Relaxed surfaces of Sb11Nb40Te4Rb2I2 (Imm2)

Miller indices refer to the conventional cell with roughly a = 5.3 Å, b = 91.5 Å, c = 5.3 Å. A slab's termination, or an adsorbate's site, needn't be the most stable one. Unless it was free, the lattice is the bulk crystal's, which may come from another functional.

A (010) slab (2 I, 40 Nb, 2 Rb, 11 Sb and 4 Te atoms), relaxed in r2SCAN+rVV10 with the first 49 atoms held:
59
Lattice="5.2311 0 0 0 5.2795 0 0 0 59.1017" pbc="T T F"
Nb 1.303 2.64 12.999
Nb 3.944 2.64 12.983
Sb 2.629 0 13.097
Nb 0.003 0 14.346
Nb 2.628 1.324 15.684
Sb 0.011 2.64 15.664
Nb 2.628 3.955 15.684
Nb 0.018 0 16.987
Sb 2.634 0 18.313
Nb 1.324 2.64 18.299
Nb 3.94 2.64 18.302
Nb 0.016 0 19.621
Nb 2.635 1.32 20.943
Sb 0.02 2.64 20.94
Nb 2.635 3.96 20.943
Nb 0.02 0 22.262
Sb 2.635 0 23.578
Nb 1.328 2.64 23.575
Nb 3.943 2.64 23.576
Nb 0.02 0 24.891
Nb 2.636 1.319 26.212
Sb 0.021 2.64 26.212
Nb 2.636 3.961 26.212
Nb 0.02 0 27.534
Sb 2.635 0 28.847
Nb 1.328 2.64 28.849
Nb 3.943 2.64 28.848
Nb 0.02 0 30.162
Nb 2.635 1.32 31.482
Sb 0.02 2.64 31.484
Nb 2.635 3.96 31.482
Nb 0.016 0 32.804
Sb 2.634 0 34.111
Nb 1.324 2.64 34.125
Nb 3.94 2.64 34.122
Nb 0.018 0 35.438
Nb 2.628 1.324 36.741
Nb 2.628 3.955 36.741
Sb 0.011 2.64 36.76
Nb 0.003 0 38.078
Sb 2.629 0 39.327
Nb 1.303 2.64 39.425
Nb 3.944 2.64 39.441
Nb 0.006 0 40.727
Nb 2.614 1.302 41.922
Nb 2.614 3.978 41.922
Te 5.227 2.64 42.135
Nb 5.011 0 43.303
Te 2.407 0 44.474
Te 2.511 0 7.915
Nb 5.119 0 9.137
Te 0.003 2.64 10.298
Nb 2.62 1.295 10.493
Nb 2.62 3.985 10.493
Nb 0.009 0 11.698
I 5 0 47.549
Rb 2.386 2.64 47.469
Rb 5.002 0 51.13
I 2.386 2.64 51.116

A (101) slab (6 I, 120 Nb, 6 Rb, 33 Sb and 12 Te atoms), relaxed in r2SCAN+rVV10 with the first 59 atoms held:
177
Lattice="7.4322 0 0 -3.7161 46.1218 0 0 0 26.1474" pbc="T T F"
Nb 6.513 0 11.694
Nb 0.94 2.637 11.694
Nb 6.515 5.269 11.694
Nb 0.943 7.913 11.691
Nb 6.523 10.528 11.692
Nb 0.958 13.213 11.676
Nb -0.915 15.71 11.666
Nb 2.801 30.412 11.666
Nb 4.674 32.909 11.676
Nb 2.807 35.593 11.692
Nb -2.773 38.209 11.691
Nb 2.799 40.852 11.694
Nb -2.776 43.485 11.694
Rb 0.197 21.182 12.445
I 3.914 21.334 12.444
I 0.198 24.788 12.444
Rb 3.913 24.939 12.445
Nb 3.906 17.091 12.452
Nb 0.189 29.031 12.452
Nb 3.736 1.321 12.623
Nb 3.736 3.95 12.623
Nb 3.739 6.592 12.62
Nb 3.738 9.226 12.621
Nb 3.748 11.866 12.611
Nb 3.746 14.515 12.613
Nb 0.03 31.607 12.613
Nb 0.032 34.256 12.611
Nb 0.022 36.896 12.621
Nb 0.023 39.53 12.62
Nb 0.02 42.172 12.623
Nb 0.02 44.8 12.623
Nb 6.534 7.91 13.549
Nb 0.96 10.528 13.544
Nb 0.986 15.71 13.549
Nb 4.702 30.412 13.549
Nb -2.756 35.593 13.544
Nb 2.818 38.212 13.549
Nb 0.958 0 13.553
Nb 6.532 2.636 13.552
Nb 0.958 5.269 13.552
Nb -0.901 13.229 13.552
Nb 2.815 32.893 13.552
Nb -2.758 40.852 13.552
Nb 2.816 43.486 13.552
Te 2.056 18.262 14.319
Te -1.66 27.86 14.319
Sb 5.611 0 14.481
Sb 1.895 2.634 14.481
Sb 5.612 5.272 14.48
Sb 1.896 7.899 14.48
Sb 5.618 10.548 14.474
Sb 1.9 13.115 14.476
Te 5.629 15.923 14.463
Te 1.913 30.199 14.463
Sb -1.816 33.007 14.476
Sb 1.902 35.574 14.474
Sb -1.82 38.223 14.48
Sb 1.896 40.85 14.48
Sb -1.821 43.487 14.481
Nb 2.507 15.028 8.046
Nb -1.209 31.094 8.046
Nb 2.582 0 8.119
Nb 4.878 2.641 8.117
Nb 2.59 5.253 8.114
Nb 4.86 7.837 8.107
Nb 2.582 10.358 8.103
Nb 4.888 12.894 8.108
Nb 1.172 33.227 8.108
Nb -1.134 35.764 8.103
Nb 1.144 38.285 8.107
Nb -1.126 40.869 8.114
Nb 1.162 43.481 8.117
I 0.603 20.933 8.708
I 4.319 25.189 8.708
Rb 4.262 21.464 8.896
Rb 0.546 24.658 8.896
Nb 0.016 1.314 9.031
Nb 0.019 3.933 9.031
Nb 0.02 6.567 9.029
Nb 0.008 9.164 9.022
Nb 0.058 11.777 9.004
Nb 0 14.348 8.968
Nb 3.716 31.773 8.968
Nb 3.774 34.345 9.004
Nb 3.724 36.957 9.022
Nb 3.736 39.555 9.029
Nb 3.735 42.188 9.031
Nb 3.732 44.808 9.031
Nb -0.137 16.746 9.051
Nb 3.579 29.376 9.051
Nb 4.607 0 9.622
Nb 2.854 2.619 9.625
Nb 4.61 5.24 9.623
Nb 2.851 7.849 9.634
Nb 4.605 10.47 9.621
Nb 0.889 35.652 9.621
Nb -0.865 38.272 9.634
Nb 0.894 40.882 9.623
Nb -0.863 43.503 9.625
Nb 2.877 13.077 9.746
Nb 4.675 15.515 9.67
Nb 0.959 30.607 9.67
Nb -0.839 33.045 9.746
Te 5.451 18.23 10.47
Te 1.735 27.892 10.47
Sb 1.892 0 10.828
Sb 5.572 2.63 10.825
Sb 1.893 5.257 10.827
Sb 5.568 7.885 10.822
Sb 1.894 10.5 10.827
Sb 5.597 13.074 10.835
Te 1.934 15.89 10.753
Te -1.782 30.232 10.753
Sb 1.88 33.047 10.835
Sb -1.823 35.622 10.827
Sb 1.852 38.236 10.822
Sb -1.823 40.864 10.827
Sb 1.856 43.492 10.825
Nb 2.891 0 15.406
Nb 4.607 2.633 15.404
Nb 2.892 5.266 15.403
Nb 4.613 7.901 15.403
Nb 2.9 10.525 15.405
Nb 4.632 13.177 15.395
Nb 2.936 15.69 15.392
Nb -0.78 30.431 15.392
Nb 0.916 32.945 15.395
Nb -0.816 35.597 15.405
Nb 0.897 38.221 15.403
Nb -0.825 40.855 15.403
Nb 0.891 43.489 15.404
Rb 4.066 21.161 16.148
I 0.319 21.338 16.054
I 4.035 24.784 16.054
Rb 0.35 24.961 16.148
Nb 0.306 17.093 16.218
Nb 4.022 29.028 16.218
Nb 0.035 1.317 16.292
Nb 0.032 3.942 16.295
Nb 0.043 6.575 16.287
Nb 0.031 9.204 16.292
Nb 0.069 11.82 16.28
Nb 0.051 14.488 16.259
Nb 3.768 31.633 16.259
Nb 3.785 34.302 16.28
Nb 3.747 36.918 16.292
Nb 3.759 39.547 16.287
Nb 3.748 42.18 16.295
Nb 3.752 44.805 16.292
Nb 4.981 15.6 17.2
Nb 1.265 30.522 17.2
Nb 4.814 0 17.305
Nb 2.685 2.628 17.305
Nb 4.812 5.244 17.303
Nb 2.693 7.878 17.302
Nb 4.806 10.462 17.293
Nb 2.706 13.102 17.277
Nb -1.01 33.02 17.277
Nb 1.089 35.659 17.293
Nb -1.024 38.244 17.302
Nb 1.096 40.878 17.303
Nb -1.031 43.494 17.305
Te 5.808 18.042 17.988
Te 2.092 28.08 17.988
Sb 1.95 0 18.13
Sb 5.547 2.622 18.132
Sb 1.949 5.253 18.129
Sb 5.556 7.855 18.134
Sb 1.944 10.49 18.132
Sb 5.577 13.039 18.148
Te 1.97 15.744 18.062
Te -1.746 30.378 18.062
Sb 1.861 33.083 18.148
Sb -1.772 35.632 18.132
Sb 1.84 38.266 18.134
Sb -1.767 40.869 18.129
Sb 1.831 43.5 18.132

A (101) slab (6 I, 120 Nb, 6 Rb, 33 Sb and 12 Te atoms), relaxed in r2SCAN+rVV10 with the first 59 atoms held:
177
Lattice="7.4322 0 0 -3.7161 46.1218 0 0 0 26.2824" pbc="T T F"
Te 5.738 18.262 11.666
Te 2.022 27.86 11.666
Sb 1.86 0 11.829
Sb 5.577 2.634 11.828
Sb 1.861 5.272 11.828
Sb 5.578 7.899 11.827
Sb 1.868 10.548 11.822
Sb 5.582 13.115 11.823
Te 1.878 15.923 11.811
Te -1.838 30.199 11.811
Sb 1.866 33.007 11.823
Sb -1.849 35.574 11.822
Sb 1.862 38.223 11.827
Sb -1.855 40.85 11.828
Sb 1.861 43.487 11.828
Nb 0.958 13.213 12.74
Nb -0.915 15.71 12.729
Nb 2.801 30.412 12.729
Nb 4.674 32.909 12.74
Nb 6.513 0 12.757
Nb 0.94 2.637 12.757
Nb 6.515 5.269 12.757
Nb 0.943 7.913 12.754
Nb 6.523 10.528 12.755
Nb 2.807 35.593 12.755
Nb -2.773 38.209 12.754
Nb 2.799 40.852 12.757
Nb -2.776 43.485 12.757
Nb 3.906 17.091 13.515
Rb 0.197 21.182 13.508
I 3.914 21.334 13.507
I 0.198 24.788 13.507
Rb 3.913 24.939 13.508
Nb 0.189 29.031 13.515
Nb 3.736 1.321 13.686
Nb 3.736 3.95 13.686
Nb 3.739 6.592 13.684
Nb 3.738 9.226 13.684
Nb 3.748 11.866 13.674
Nb 3.746 14.515 13.676
Nb 0.03 31.607 13.676
Nb 0.032 34.256 13.674
Nb 0.022 36.896 13.684
Nb 0.023 39.53 13.684
Nb 0.02 42.172 13.686
Nb 0.02 44.8 13.686
Nb 0.958 0 14.617
Nb 6.532 2.636 14.615
Nb 0.958 5.269 14.615
Nb 6.534 7.91 14.613
Nb 0.96 10.528 14.607
Nb -0.901 13.229 14.616
Nb 0.986 15.71 14.613
Nb 4.702 30.412 14.613
Nb 2.815 32.893 14.616
Nb -2.756 35.593 14.607
Nb 2.818 38.212 14.613
Nb -2.758 40.852 14.615
Nb 2.816 43.486 14.615
Te 1.81 17.95 7.992
Te -1.906 28.171 7.992
Sb 1.916 13.022 8.14
Sb -1.8 33.1 8.14
Sb 5.523 0 8.178
Sb 1.926 2.619 8.176
Sb 5.528 5.245 8.176
Sb 1.925 7.844 8.168
Sb 5.534 10.47 8.16
Te 5.54 15.714 8.178
Te 1.824 30.408 8.178
Sb 1.818 35.652 8.16
Sb -1.792 38.278 8.168
Sb 1.811 40.877 8.176
Sb -1.79 43.503 8.176
Nb 2.66 0 9.006
Nb 4.789 2.626 9.005
Nb 2.663 5.237 9.006
Nb 4.786 7.865 9.002
Nb 2.674 10.448 9.01
Nb 4.802 13.088 9.011
Nb 1.086 33.034 9.011
Nb -1.042 35.673 9.01
Nb 1.07 38.256 9.002
Nb -1.053 40.885 9.006
Nb 1.073 43.496 9.005
Nb 2.567 15.57 9.07
Nb -1.149 30.552 9.07
Rb 3.76 21.058 9.732
Rb 0.044 25.064 9.732
Nb 0.003 17.013 9.819
Nb 3.719 29.109 9.819
Nb 0.005 1.316 10.017
Nb 0.01 3.939 10.017
Nb 0.001 6.571 10.016
Nb 0.016 9.194 10.017
Nb -0.015 11.797 9.999
Nb -0.007 14.435 10.024
I 0.096 21.479 10.008
I 3.812 24.643 10.008
Nb 3.709 31.687 10.024
Nb 3.701 34.324 9.999
Nb 3.732 36.928 10.017
Nb 3.717 39.55 10.016
Nb 3.726 42.182 10.017
Nb 3.721 44.806 10.017
Nb 4.581 0 10.903
Nb 2.865 2.633 10.906
Nb 4.583 5.266 10.903
Nb 2.864 7.901 10.902
Nb 4.586 10.518 10.893
Nb 2.857 13.189 10.898
Nb 4.592 15.669 10.88
Nb 0.876 30.453 10.88
Nb -0.86 32.933 10.898
Nb 0.87 35.604 10.893
Nb -0.852 38.221 10.902
Nb 0.867 40.856 10.903
Nb -0.851 43.488 10.906
Sb 5.578 0 15.484
Sb 1.901 2.632 15.486
Sb 5.58 5.26 15.482
Sb 1.91 7.888 15.481
Sb 5.591 10.512 15.463
Sb 1.908 13.07 15.452
Te 5.618 15.915 15.486
Te 1.902 30.207 15.486
Sb -1.808 33.052 15.452
Sb 1.875 35.61 15.463
Sb -1.806 38.234 15.481
Sb 1.864 40.862 15.482
Sb -1.815 43.49 15.486
Te 2.075 18.192 15.58
Te -1.641 27.929 15.58
Rb 5.152 19.569 16.467
Rb 1.436 26.552 16.467
Nb 4.643 13.096 16.568
Nb 2.904 15.514 16.605
Nb -0.812 30.608 16.605
Nb 0.927 33.026 16.568
Nb 2.864 0 16.688
Nb 4.619 2.626 16.684
Nb 2.867 5.254 16.686
Nb 4.631 7.866 16.672
Nb 2.887 10.488 16.678
Nb -0.829 35.634 16.678
Nb 0.914 38.255 16.672
Nb -0.849 40.867 16.686
Nb 0.903 43.496 16.684
Nb 0.273 16.765 17.242
Nb 3.989 29.357 17.242
Nb 0.024 1.316 17.279
Nb 0.025 3.938 17.279
Nb 0.03 6.566 17.271
Nb 0.038 9.174 17.274
Nb 0.025 11.753 17.275
Nb 0.093 14.34 17.292
Nb 3.809 31.782 17.292
Nb 3.741 34.368 17.275
Nb 3.754 36.948 17.274
Nb 3.746 39.556 17.271
Nb 3.741 42.184 17.279
Nb 3.741 44.806 17.279
Nb 4.887 0 18.193
Nb 2.599 2.632 18.192
Nb 4.89 5.257 18.193
Nb 2.621 7.867 18.19
Nb 4.915 10.423 18.187
Nb 2.674 13.028 18.163
Nb 5.117 15.293 18.228
Nb 1.401 30.829 18.228
Nb -1.042 33.094 18.163
Nb 1.199 35.699 18.187
Nb -1.095 38.255 18.19
Nb 1.174 40.865 18.193
Nb -1.117 43.49 18.192
I -1.349 17.74 19.466
I 2.367 28.381 19.466

A (121) slab (6 I, 120 Nb, 6 Rb, 33 Sb and 12 Te atoms), relaxed in r2SCAN+rVV10 with the first 69 atoms held:
177
Lattice="7.4322 0 0 -0.0342 46.2712 0 0 0 27.2517" pbc="T T F"
Nb 2.801 30.091 11.619
Nb 6.534 7.511 11.689
Rb 0.197 20.829 11.654
I 3.914 20.98 11.665
Nb 4.674 32.579 11.83
Sb 1.861 43.197 11.771
Nb 0.96 10.121 11.894
I 0.198 24.422 11.942
Rb 3.913 24.574 11.956
Sb 5.577 45.822 11.983
Nb 6.531 12.812 12.119
Nb 2.807 35.254 12.061
Sb 1.895 2.177 12.194
Nb 0.986 15.285 12.316
Nb 0.189 28.651 12.292
Nb 4.659 37.861 12.27
Sb 5.612 4.806 12.406
Nb 2.799 40.496 12.485
Sb 1.896 7.425 12.616
Nb 0.03 31.206 12.659
Nb 4.656 43.12 12.697
Sb 5.618 10.066 12.823
Nb 0.032 33.847 12.869
Nb 2.797 45.748 12.908
Sb 1.9 12.624 13.031
Nb 4.691 2.105 13.121
Nb 0.022 36.478 13.092
Te 5.629 15.424 13.244
Nb 2.833 4.729 13.332
Te 2.056 17.768 13.287
Nb 0.023 39.103 13.303
Nb 4.694 7.364 13.541
Nb 4.702 29.94 13.497
Nb 0.02 41.736 13.517
Nb 2.815 32.412 13.699
Nb 0.02 44.356 13.729
Nb 2.841 9.971 13.752
Nb 0.054 0.719 13.941
Nb 4.676 35.105 13.907
Nb 4.708 12.648 13.952
Nb 2.835 15.138 14.142
Te 5.772 27.334 14.058
Nb 2.818 37.714 14.123
Nb 0.054 3.34 14.152
Nb 4.674 40.346 14.337
Nb 0.057 5.973 14.361
Te 1.913 29.654 14.39
Nb 2.816 42.971 14.549
Nb 0.056 8.598 14.574
Sb 5.616 32.452 14.628
Nb 0.067 11.231 14.775
Sb 1.902 35.011 14.833
Nb 4.674 45.599 14.762
Nb 2.85 1.955 14.972
Nb 0.064 13.871 14.99
Nb 0.224 16.451 15.037
Sb 5.613 37.65 15.051
Nb 4.708 4.58 15.184
Nb 6.551 29.793 15.323
Sb 1.896 40.269 15.263
Nb 2.852 7.212 15.393
Rb 3.947 20.53 15.358
I 0.232 20.682 15.369
Nb 0.992 32.281 15.534
Sb 5.611 42.898 15.475
Nb 4.71 9.822 15.598
Sb 1.895 45.524 15.687
Nb 2.85 12.514 15.823
Nb 6.557 34.955 15.765
I 4.826 27.767 6.926
I 0.26 21.863 8.044
Rb 3.907 20.82 8.121
Nb 1.236 32.966 8.325
Sb 1.813 46.027 8.308
Rb 7.221 25.352 8.379
Nb 6.293 35.562 8.519
Sb 5.698 2.386 8.57
Nb 2.934 12.968 8.701
Nb 1.181 38.203 8.715
Sb 1.825 5.042 8.772
Nb 4.362 15.466 8.88
Nb 3.489 29.219 8.919
Nb 6.333 40.837 8.915
Sb 5.657 7.691 8.951
Sb 1.876 10.257 9.09
Nb 3.74 31.726 9.092
Nb 1.158 43.323 9.052
Nb 6.403 45.917 9.227
Sb 5.685 12.913 9.261
Te 5.706 17.92 9.273
Nb 3.733 34.234 9.341
Nb 1.122 2.335 9.378
Te 1.65 15.527 9.45
Nb 3.752 36.835 9.518
Nb 6.39 4.992 9.588
Nb 1.008 30.48 9.644
Nb 3.744 39.403 9.731
Nb 1.07 7.606 9.812
Nb 6.64 32.921 9.898
Nb 3.754 42.007 9.919
Nb 6.423 10.239 10.048
Nb 0.91 35.46 10.016
Nb 3.702 44.634 10.086
Nb 6.578 38.018 10.223
Nb 3.747 0.986 10.266
Nb 0.998 12.818 10.316
Te 1.797 27.63 10.294
Nb 0.894 40.617 10.428
Nb 3.769 3.614 10.486
Nb 6.379 15.439 10.488
Nb 3.746 6.242 10.686
Te 5.613 29.994 10.657
Nb 6.568 43.284 10.662
Nb 3.759 8.853 10.915
Sb 1.885 32.777 11.035
Nb 0.871 45.915 11.046
Nb 3.764 11.481 11.056
Nb 3.866 16.684 11.165
Sb 5.616 35.338 11.222
Nb 6.619 2.238 11.28
Nb 3.713 14.125 11.317
Sb 1.86 37.945 11.417
Nb 0.89 4.868 11.486
Sb 5.619 40.563 11.618
Rb 7.195 24.347 15.599
I 3.192 25.325 15.705
Sb 5.661 1.884 15.845
Sb 1.9 4.512 16.039
Nb 0.888 37.582 15.972
Nb 4.839 14.99 16.055
Nb 4.042 28.368 16.127
Sb 5.649 7.106 16.23
Nb 3.775 30.967 16.163
Nb 6.61 40.213 16.175
Sb 1.918 9.728 16.413
Nb 0.897 42.801 16.414
Nb 3.782 33.582 16.567
Sb 5.698 12.276 16.759
Nb 3.745 36.203 16.766
Nb 6.591 45.439 16.795
Te 1.94 15.094 16.943
Nb 0.94 1.839 17.024
Nb 3.771 38.83 16.962
Nb 6.62 4.45 17.238
Te 6.048 17.481 17.153
Nb 1.358 29.819 17.21
Nb 3.744 41.468 17.195
Nb 0.946 7.022 17.427
Nb 6.408 32.031 17.417
Nb 3.73 44.087 17.371
Nb 3.797 0.458 17.55
Nb 6.666 9.504 17.557
Nb 1.051 34.933 17.642
Nb 3.794 3.058 17.729
Nb 0.976 12.067 17.769
Nb 3.776 5.663 17.925
Nb 6.595 14.702 17.897
Nb 6.385 37.416 17.873
Nb 3.773 8.248 18.133
Te 6.256 29.155 18.132
Nb 1.117 40.138 18.076
Nb 6.431 42.794 18.231
Nb 3.749 10.809 18.317
Sb 1.8 32.363 18.4
Nb 1.175 45.398 18.405
Nb 6.376 1.59 18.546
Nb 3.724 13.417 18.486
Nb 4.243 15.86 18.493
Sb 5.668 34.685 18.499
Te 2.741 27.907 18.642
Nb 3.836 30.467 18.579
Nb 1.226 4.2 18.737
Sb 1.833 37.448 18.697
Nb 6.305 6.874 18.934
Sb 5.697 40.046 18.883
Nb 1.28 9.562 19.121
Sb 1.847 42.706 19.153

A (121) slab (6 I, 120 Nb, 6 Rb, 33 Sb and 12 Te atoms), relaxed in r2SCAN+rVV10 with the first 66 atoms held:
177
Lattice="7.4322 0 0 -0.0342 46.2712 0 0 0 27.0821" pbc="T T F"
Nb 0.958 4.878 11.514
Sb 5.578 40.568 11.594
Nb 6.534 7.511 11.724
Rb 0.197 20.829 11.689
I 3.914 20.98 11.7
Nb 2.801 30.091 11.654
Sb 1.861 43.197 11.806
Nb 0.96 10.121 11.929
Nb 4.674 32.579 11.865
I 0.198 24.422 11.977
Rb 3.913 24.574 11.99
Sb 5.577 45.822 12.018
Nb 2.807 35.254 12.096
Sb 1.895 2.177 12.229
Nb 6.531 12.812 12.154
Nb 0.189 28.651 12.327
Nb 4.659 37.861 12.305
Sb 5.612 4.806 12.44
Nb 0.986 15.285 12.351
Nb 2.799 40.496 12.52
Sb 1.896 7.425 12.651
Nb 0.03 31.206 12.694
Nb 4.656 43.12 12.732
Sb 5.618 10.066 12.858
Nb 0.032 33.847 12.904
Nb 2.797 45.748 12.943
Sb 1.9 12.624 13.066
Nb 0.022 36.478 13.127
Nb 4.691 2.105 13.155
Te 5.629 15.424 13.279
Te 2.056 17.768 13.322
Nb 0.023 39.103 13.337
Nb 2.833 4.729 13.367
Nb 4.702 29.94 13.531
Nb 4.694 7.364 13.576
Nb 0.02 41.736 13.552
Nb 2.815 32.412 13.733
Nb 2.841 9.971 13.787
Nb 0.02 44.356 13.763
Nb 4.676 35.105 13.942
Nb 0.054 0.719 13.976
Nb 4.708 12.648 13.987
Te 5.772 27.334 14.093
Nb 0.054 3.34 14.187
Nb 2.835 15.138 14.177
Nb 2.818 37.714 14.158
Nb 0.057 5.973 14.396
Te 1.913 29.654 14.425
Nb 4.674 40.346 14.372
Nb 0.056 8.598 14.608
Nb 2.816 42.971 14.584
Sb 5.616 32.452 14.663
Nb 0.067 11.231 14.81
Nb 4.674 45.599 14.797
Sb 1.902 35.011 14.868
Nb 2.85 1.955 15.007
Nb 0.064 13.871 15.025
Nb 0.224 16.451 15.072
Sb 5.613 37.65 15.086
Nb 4.708 4.58 15.218
Sb 1.896 40.269 15.298
Nb 2.852 7.212 15.428
Nb 6.551 29.793 15.358
Sb 5.611 42.898 15.51
Nb 4.71 9.822 15.633
Nb 0.992 32.281 15.569
I 5.458 28.359 6.745
I 0.177 21.928 8.033
Nb 6.149 30.842 8.076
Sb 5.633 43.397 8.131
Rb 3.863 20.813 8.191
Nb 1.099 33.055 8.345
Sb 1.779 46.019 8.392
Nb 4.468 10.31 8.522
Nb 6.282 35.649 8.537
Sb 5.687 2.416 8.597
Rb 7.163 25.397 8.553
Nb 2.965 12.89 8.679
Nb 1.112 38.199 8.735
Sb 1.852 5.043 8.774
Sb 5.654 7.655 8.903
Nb 4.374 15.462 8.904
Nb 3.687 29.289 8.85
Nb 6.29 40.693 8.875
Nb 1.048 43.274 9.05
Sb 1.753 10.276 9.106
Nb 3.697 31.679 9.076
Sb 5.701 12.884 9.236
Nb 6.355 45.978 9.2
Te 5.71 17.899 9.298
Nb 3.762 34.232 9.325
Nb 1.117 2.353 9.413
Te 1.677 15.535 9.508
Nb 6.434 4.987 9.631
Nb 3.715 36.809 9.551
Nb 0.907 30.467 9.667
Nb 3.699 39.379 9.739
Nb 1.084 7.574 9.874
Nb 3.743 42.016 9.907
Nb 6.574 32.852 9.96
Nb 0.883 35.438 10.042
Nb 6.468 10.251 10.13
Nb 3.733 44.625 10.092
Te 1.863 27.715 10.242
Nb 3.744 0.99 10.306
Nb 6.562 38.028 10.265
Nb 0.998 12.819 10.356
Nb 3.766 3.612 10.516
Nb 6.393 15.408 10.495
Nb 0.877 40.67 10.493
Nb 3.747 6.239 10.715
Te 5.637 29.946 10.748
Nb 3.755 8.86 10.879
Nb 6.575 43.293 10.869
Sb 1.874 32.783 11.045
Nb 3.735 11.492 11.091
Nb 0.861 45.885 11.102
Nb 3.862 16.688 11.202
Sb 5.607 35.333 11.244
Nb 6.622 2.244 11.311
Nb 3.739 14.117 11.324
Sb 1.842 37.951 11.441
Rb 3.905 20.563 15.324
I 0.164 20.814 15.297
I 3.917 24.14 15.527
Rb 0.256 24.414 15.723
Sb 1.853 45.532 15.667
Nb 6.624 34.965 15.796
Sb 5.647 1.885 15.869
Nb 2.852 12.497 15.869
Nb 0.894 37.582 16.001
Sb 1.9 4.487 16.054
Nb 4.85 14.991 16.081
Nb 4.011 28.368 16.096
Sb 5.641 7.093 16.237
Nb 6.601 40.179 16.234
Nb 3.762 30.95 16.341
Sb 1.854 9.743 16.619
Nb 3.793 33.609 16.564
Nb 0.902 42.813 16.614
Sb 5.744 12.282 16.772
Nb 3.737 36.22 16.797
Nb 6.581 45.483 16.846
Te 1.967 15.136 16.965
Nb 3.766 38.853 17.005
Nb 0.928 1.829 17.058
Te 6.094 17.482 17.196
Nb 1.24 29.767 17.175
Nb 3.769 41.475 17.199
Nb 6.605 4.408 17.26
Nb 0.895 6.903 17.367
Nb 6.442 32.262 17.445
Nb 3.728 44.111 17.364
Nb 3.748 0.443 17.558
Nb 6.531 9.429 17.612
Nb 1.024 12.366 17.639
Nb 1.105 34.913 17.689
Nb 3.772 3.044 17.751
Te 2.11 27.306 17.851
Nb 6.39 37.512 17.904
Nb 3.766 5.665 17.953
Nb 6.622 14.69 17.962
Te 5.682 29.579 18.05
Nb 1.069 40.213 18.055
Nb 3.799 8.159 18.15
Nb 6.321 42.781 18.23
Nb 3.937 10.866 18.312
Sb 1.861 32.254 18.336
Nb 1.141 45.228 18.371
Nb 3.786 13.371 18.53
Nb 4.241 15.89 18.475
Sb 5.671 34.816 18.511
Nb 6.318 1.543 18.567
Sb 1.815 37.493 18.72
Nb 1.242 4.183 18.753
Nb 6.253 6.888 18.954
Sb 5.656 40.085 18.974
